Relaxed point defects in WHf2O6F2 (Cmm2)

Each is one defect in a periodic cell, named by the atoms that it adds and removes. Nearby atoms may have rearranged, and its site needn't be the most stable one. Unless it was free, the lattice is the bulk crystal's, which may come from another functional.

One interstitial H atom (F12HHf12O36W6, charge +1), loosely relaxed in r2SCAN:
67
Lattice="-3.3611 5.1448 8.245 -3.3611 -5.1448 8.245 6.7222 0 8.245" pbc="T T T"
W -0.013 -0.001 0.327
O -0.014 0 2.058
O -1.256 -1.428 4.12
O -1.259 1.429 4.122
W -0.005 -0.001 4.432
O 0.015 0 6.166
O -1.301 -1.412 8.118
O -1.303 1.412 8.118
O -2.129 -3.719 8.233
Hf -0.013 -3.236 8.166
O 1.225 -1.423 8.222
O 3.352 0 8.191
O 1.222 1.423 8.219
Hf -0.012 3.236 8.166
O -2.126 3.718 8.239
W -0.022 0 8.509
O -3.344 0 8.989
H -3.385 0 10.02
F -0.041 -3.042 10.233
O -0.083 0 10.238
F -0.041 3.042 10.233
F -3.365 -2.299 10.257
F 3.38 -2.095 10.256
F 3.38 2.094 10.256
F -3.365 2.299 10.258
O -3.391 0 11.661
O 3.346 0 12.191
O -2.124 -3.717 12.35
Hf -0.026 -3.236 12.287
Hf -3.372 -1.889 12.264
Hf 3.361 -1.906 12.306
O 1.225 -1.42 12.349
O 1.221 1.42 12.343
Hf -3.374 1.889 12.264
Hf 3.361 1.905 12.307
Hf -0.025 3.235 12.287
O 2.114 -3.721 12.398
O -1.295 -1.396 12.412
O -1.298 1.396 12.414
O -2.121 3.715 12.356
O 2.118 3.72 12.395
W -0.006 -0.001 12.716
F -3.349 -1.906 14.34
F -3.354 1.907 14.34
F -0.011 -3.13 14.368
F 3.332 -1.858 14.425
O 0.017 0 14.447
F 3.329 1.854 14.425
F -0.007 3.129 14.368
Hf -0.002 -3.232 16.423
O 1.294 -1.402 16.44
O -3.367 0 16.441
O 1.291 1.401 16.437
Hf -0.001 3.232 16.423
O 2.107 -3.712 16.487
Hf 3.358 -1.951 16.476
O -1.234 -1.418 16.499
O -1.237 1.418 16.5
Hf 3.356 1.951 16.476
O 2.11 3.713 16.483
W 0.007 -0.001 16.817
O 0.047 0 18.551
O -3.361 -0.001 20.416
O 1.268 -1.403 20.715
O 1.265 1.402 20.708
W -0.022 -0.001 21.001
O -0.045 0 22.737

One interstitial H atom (F12HHf12O36W6, charge -1), loosely relaxed in r2SCAN:
67
Lattice="-3.3611 5.1448 8.245 -3.3611 -5.1448 8.245 6.7222 0 8.245" pbc="T T T"
W -0.015 0.001 0.248
O -0.028 0.002 1.967
O -1.165 -1.481 4.272
O -1.168 1.485 4.276
W 0.121 0.001 4.711
H 1.54 -0.001 5.543
O -0.393 -0.001 6.394
O -2.115 -3.717 8.169
Hf -0.019 -3.236 8.228
O 1.229 -1.415 8.219
O 1.225 1.418 8.214
Hf -0.018 3.238 8.228
O -2.113 3.718 8.174
O 3.348 0.001 8.308
O -1.277 -1.434 8.444
O -1.279 1.436 8.447
W -0.011 0.001 8.636
F -3.402 -2.045 10.24
F -3.409 2.044 10.241
F 0.07 -3.036 10.292
F 3.381 -2.109 10.263
F 3.379 2.11 10.263
F 0.073 3.037 10.292
O 0.123 -0.002 10.372
O 3.46 0.001 12.084
O -3.308 0.001 12.194
O -2.097 -3.644 12.299
Hf 0.022 -3.227 12.327
Hf -3.322 -1.918 12.312
Hf 3.46 -1.899 12.315
Hf -3.325 1.918 12.312
Hf 3.46 1.9 12.316
Hf 0.021 3.23 12.326
O -2.095 3.645 12.299
O 2.139 -3.714 12.354
O -1.18 -1.397 12.408
O -1.186 1.398 12.419
O 2.141 3.716 12.356
O 1.329 -1.411 12.468
O 1.325 1.41 12.459
W 0.073 0.002 12.77
F 0.013 -3.124 14.405
F 3.392 -2.064 14.374
F -3.33 -1.938 14.421
F -3.332 1.941 14.422
F 3.389 2.066 14.374
F 0.013 3.126 14.405
O 0.039 -0.001 14.515
O 3.366 0.001 16.208
O 2.096 -3.712 16.411
Hf 3.359 -1.902 16.426
Hf 3.356 1.904 16.427
O 2.098 3.715 16.41
Hf -0.009 -3.233 16.454
O -1.255 -1.425 16.475
O 1.255 -1.412 16.549
O -1.258 1.427 16.478
O 1.252 1.414 16.542
Hf -0.009 3.235 16.453
O -3.37 0.001 16.66
W -0.013 0.001 16.824
O -0.044 0.001 18.561
O -3.338 0.001 20.518
O 1.28 -1.399 20.563
O 1.277 1.402 20.562
W 0.015 0 20.902
O 0.024 0 22.643

One interstitial H atom (F12HHf12O36W6, atomic moments summing to 1 μB), loosely relaxed in r2SCAN:
67
Lattice="-3.3611 5.1448 8.245 -3.3611 -5.1448 8.245 6.7222 0 8.245" pbc="T T T"
W -0.003 0.001 0.351
O 0.003 0.001 2.087
O -1.243 -1.431 4.12
O -1.245 1.433 4.121
O 3.347 0.001 4.434
W -0.067 0.001 4.495
H 2.372 -0.001 4.548
O -0.073 0.001 6.233
O 3.352 0.001 8.061
Hf -0.003 -3.235 8.208
Hf -0.003 3.236 8.207
O -2.114 -3.723 8.253
O -1.254 -1.42 8.341
O 1.247 -1.416 8.309
O -1.257 1.422 8.343
O 1.243 1.418 8.302
O -2.11 3.725 8.259
W -0.004 0.001 8.656
F -0.007 -3.218 10.297
F -3.356 -2.019 10.279
F 3.371 -2.001 10.278
F -3.36 2.02 10.28
F 3.367 2.002 10.279
F -0.004 3.219 10.297
O 0.018 0.001 10.391
O 2.102 -3.74 12.336
Hf 0.053 -3.126 12.34
Hf -3.325 -1.913 12.332
Hf 3.35 -1.914 12.333
O -3.325 0.001 12.346
Hf -3.325 1.914 12.333
Hf 3.351 1.916 12.333
Hf 0.055 3.127 12.339
O 2.105 3.739 12.338
O -2.098 -3.772 12.407
O -1.235 -1.499 12.368
O 1.272 -1.474 12.396
O 3.366 0.001 12.364
O -1.238 1.503 12.374
O 1.269 1.474 12.385
O -2.095 3.778 12.412
W -0.001 0.001 12.777
F 0.007 -3.014 14.417
F -3.354 -2.078 14.405
F 3.367 -2.098 14.4
F -3.357 2.079 14.407
F 3.363 2.098 14.401
F 0.011 3.015 14.417
O -0.013 0.001 14.509
O 3.366 0.001 16.291
Hf 3.357 -1.908 16.447
O -3.361 0.001 16.379
Hf 3.357 1.909 16.448
O 2.101 -3.726 16.526
Hf 0.001 -3.235 16.454
O -1.252 -1.423 16.53
O 1.26 -1.418 16.541
O -1.255 1.426 16.533
O 1.257 1.419 16.535
Hf 0.001 3.237 16.453
O 2.104 3.727 16.524
W 0 0.001 16.853
O 0.013 0.001 18.588
O 1.258 -1.419 20.644
O 1.256 1.422 20.642
W 0.019 0.001 20.962
O -0.02 0 22.702
